Relaxed crystal structures

LaNiZnSi2 (I-4m2), relaxed in r2SCAN:
{"group": "I-4m2", "cell": {"a": 4.125, "c": 10.054}, "sites": [["La", "2a", 0, 0, 0], ["Ni", "2c", 0, 0.5, 0.25], ["Zn", "2d", 0, 0.5, 0.75], ["Si", "4e", 0, 0, 0.3772]]}

LaCd2Al2 (I4/mmm), relaxed in PBEsol:
{"group": "I4/mmm", "cell": {"a": 4.407, "c": 11.579}, "sites": [["La", "2a", 0, 0, 0], ["Al", "4d", 0, 0.5, 0.25], ["Cd", "4e", 0, 0, 0.3842]]}

LaCu2Si2 (I4/mmm), relaxed in r2SCAN:
{"group": "I4/mmm", "cell": {"a": 4.149, "c": 9.985}, "sites": [["La", "2a", 0, 0, 0], ["Si", "4d", 0, 0.5, 0.25], ["Cu", "4e", 0, 0, 0.3711]]}
